Relaxed surfaces of MgGeTeO6 (P-31c)

Miller indices refer to the conventional cell with roughly a = 5.0 Å, c = 8.8 Å. A slab's termination, or an adsorbate's site, needn't be the most stable one. Unless it was free, the lattice is the bulk crystal's, which may come from another functional.

A (11-20) slab (10 Ge, 10 Mg, 60 O and 10 Te atoms), relaxed in r2SCAN+rVV10:
90
Lattice="8.5912 0 0 0 9.0281 0 0 0 26.0417" pbc="T T F"
O 5.603 0.772 7.107
O 2.488 1.222 7.131
O 2.988 5.286 7.107
O 6.103 5.737 7.131
O 8.374 1.533 7.164
O 0.217 6.047 7.164
Ge 6.791 1.627 7.926
Ge 1.8 6.141 7.926
Mg 4.046 0.128 8.096
Te 1.333 2.206 8.146
Mg 4.545 4.642 8.096
Te 7.258 6.72 8.146
O 5.871 3.101 8.74
O 0.183 3.531 8.711
O 2.72 7.615 8.74
O 8.409 8.045 8.711
O 2.84 3.186 8.962
O 5.751 7.7 8.962
O 7.062 1.13 9.678
O 1.529 5.644 9.678
O 1.46 1.175 9.75
O 7.131 5.689 9.75
O 4.272 1.163 9.883
O 4.32 5.677 9.883
Te 5.74 2.244 10.516
Ge 2.867 2.252 10.543
Te 2.851 6.758 10.516
Ge 5.724 6.766 10.543
Mg 0.034 4.462 10.552
Mg 8.557 8.976 10.552
O 4.311 3.301 11.225
O 4.281 7.815 11.225
O 1.559 3.301 11.421
O 7.083 3.284 11.399
O 1.508 7.798 11.399
O 7.032 7.815 11.421
O 2.783 1.219 12.129
O 5.808 5.733 12.129
O 5.839 1.224 12.154
O 2.752 5.738 12.154
O 8.562 1.21 12.323
O 0.03 5.724 12.323
Mg 4.296 0 13.021
Te 1.429 2.257 13.021
Ge 7.153 2.257 13.021
Mg 4.296 4.514 13.021
Ge 1.438 6.771 13.021
Te 7.162 6.771 13.021
O 8.562 3.304 13.719
O 0.03 7.818 13.719
O 2.783 3.295 13.913
O 5.839 3.29 13.888
O 2.752 7.804 13.888
O 5.808 7.809 13.913
O 1.559 1.213 14.62
O 7.083 1.23 14.642
O 1.508 5.744 14.642
O 7.032 5.727 14.62
O 4.311 1.213 14.817
O 4.281 5.727 14.817
Mg 0.034 0.052 15.49
Ge 2.867 2.262 15.498
Te 5.74 2.27 15.525
Mg 8.557 4.566 15.49
Te 2.851 6.784 15.525
Ge 5.724 6.776 15.498
O 4.272 3.351 16.158
O 4.32 7.865 16.158
O 1.46 3.339 16.292
O 7.131 7.853 16.292
O 7.062 3.384 16.364
O 1.529 7.898 16.364
O 2.84 1.328 17.08
O 5.751 5.842 17.08
O 0.183 0.983 17.331
O 5.871 1.413 17.302
O 8.409 5.497 17.331
O 2.72 5.927 17.302
Te 1.333 2.308 17.895
Mg 4.046 4.386 17.946
Te 7.258 6.822 17.895
Mg 4.545 8.9 17.946
Ge 6.791 2.887 18.116
Ge 1.8 7.401 18.116
O 8.374 2.981 18.878
O 2.488 3.292 18.91
O 5.603 3.742 18.935
O 0.217 7.495 18.878
O 6.103 7.806 18.91
O 2.988 8.256 18.935

A (11-20) slab (16 Ge, 16 Mg, 96 O and 16 Te atoms), relaxed in r2SCAN+rVV10 with the first 48 atoms held:
144
Lattice="8.5912 0 0 0 9.0281 0 0 0 33.4819" pbc="T T F"
O 8.571 3.299 13.734
O 0.02 7.813 13.734
O 2.775 3.299 13.922
O 5.836 3.299 13.887
O 2.755 7.813 13.887
O 5.816 7.813 13.922
O 1.54 1.215 14.635
O 7.071 1.215 14.6
O 1.52 5.729 14.6
O 7.051 5.729 14.635
O 4.276 1.215 14.788
O 4.316 5.729 14.788
Mg 0 0 15.501
Ge 2.864 2.257 15.501
Te 5.727 2.257 15.501
Mg 0 4.514 15.501
Te 2.864 6.771 15.501
Ge 5.727 6.771 15.501
O 4.276 3.299 16.214
O 4.316 7.813 16.214
O 1.54 3.299 16.367
O 7.071 3.299 16.402
O 1.52 7.813 16.402
O 7.051 7.813 16.367
O 2.775 1.215 17.08
O 5.836 1.215 17.115
O 2.755 5.729 17.115
O 5.816 5.729 17.08
O 8.571 1.215 17.268
O 0.02 5.729 17.268
Mg 4.296 0 17.981
Te 1.432 2.257 17.981
Ge 7.159 2.257 17.981
Mg 4.296 4.514 17.981
Ge 1.432 6.771 17.981
Te 7.159 6.771 17.981
O 8.571 3.299 18.694
O 0.02 7.813 18.694
O 5.836 3.299 18.847
O 2.755 7.813 18.847
O 2.775 3.299 18.882
O 5.816 7.813 18.882
O 1.54 1.215 19.595
O 7.071 1.215 19.56
O 1.52 5.729 19.56
O 7.051 5.729 19.595
O 4.276 1.215 19.748
O 4.316 5.729 19.748
O 5.606 0.78 7.107
O 2.491 1.232 7.131
O 2.985 5.294 7.107
O 6.1 5.746 7.131
O 8.376 1.54 7.164
O 0.215 6.054 7.164
Ge 6.793 1.635 7.926
Ge 1.798 6.149 7.926
Mg 4.047 0.137 8.096
Te 1.335 2.213 8.147
Mg 4.544 4.651 8.096
Te 7.256 6.727 8.147
O 5.872 3.11 8.741
O 0.183 3.536 8.712
O 2.719 7.624 8.741
O 8.408 8.05 8.712
O 2.838 3.196 8.963
O 5.753 7.71 8.963
O 7.063 1.137 9.677
O 1.462 1.181 9.749
O 1.528 5.651 9.677
O 7.13 5.695 9.749
O 4.27 1.171 9.882
O 4.321 5.685 9.882
Ge 2.866 2.258 10.544
Te 5.74 2.251 10.515
Te 2.851 6.765 10.515
Ge 5.725 6.772 10.544
Mg 0.035 4.466 10.552
Mg 8.556 8.98 10.552
O 4.31 3.308 11.225
O 4.281 7.822 11.225
O 1.561 3.303 11.428
O 7.086 3.288 11.403
O 1.505 7.802 11.403
O 7.03 7.817 11.428
O 2.785 1.22 12.13
O 5.838 1.229 12.147
O 2.753 5.743 12.147
O 5.806 5.734 12.13
O 8.568 1.213 12.315
O 0.023 5.727 12.315
Mg 4.297 0.006 13.015
Te 1.432 2.252 13.025
Ge 7.158 2.253 13.018
Mg 4.294 4.52 13.015
Ge 1.433 6.767 13.018
Te 7.159 6.766 13.025
Ge 2.862 2.261 20.464
Te 5.727 2.262 20.457
Mg 0.002 4.508 20.467
Te 2.864 6.776 20.457
Ge 5.729 6.775 20.464
Mg 8.59 9.022 20.467
O 4.272 3.301 21.166
O 4.319 7.815 21.166
O 1.543 3.285 21.335
O 7.049 7.799 21.335
O 7.08 3.294 21.352
O 1.511 7.808 21.352
O 2.79 1.227 22.079
O 5.856 1.211 22.054
O 2.735 5.725 22.054
O 5.801 5.741 22.079
O 0.015 1.206 22.257
O 8.576 5.72 22.257
Mg 4.331 0.048 22.93
Ge 7.162 2.256 22.938
Mg 4.26 4.562 22.93
Ge 1.429 6.77 22.938
Te 1.444 2.263 22.967
Te 7.147 6.777 22.967
O 8.566 3.343 23.6
O 0.025 7.857 23.6
O 5.757 3.333 23.733
O 2.834 7.847 23.733
O 2.767 3.377 23.805
O 5.824 7.891 23.805
O 7.134 1.318 24.519
O 1.457 5.832 24.519
O 1.576 1.404 24.741
O 7.015 5.918 24.741
O 4.478 0.978 24.769
O 4.113 5.492 24.769
Te 5.63 2.301 25.335
Te 2.961 6.815 25.335
Mg 8.343 4.377 25.386
Mg 0.249 8.892 25.386
Ge 2.498 2.879 25.556
Ge 6.093 7.393 25.556
O 4.081 2.974 26.318
O 4.51 7.488 26.318
O 6.787 3.282 26.351
O 1.31 3.734 26.375
O 1.804 7.796 26.351
O 7.281 8.248 26.375
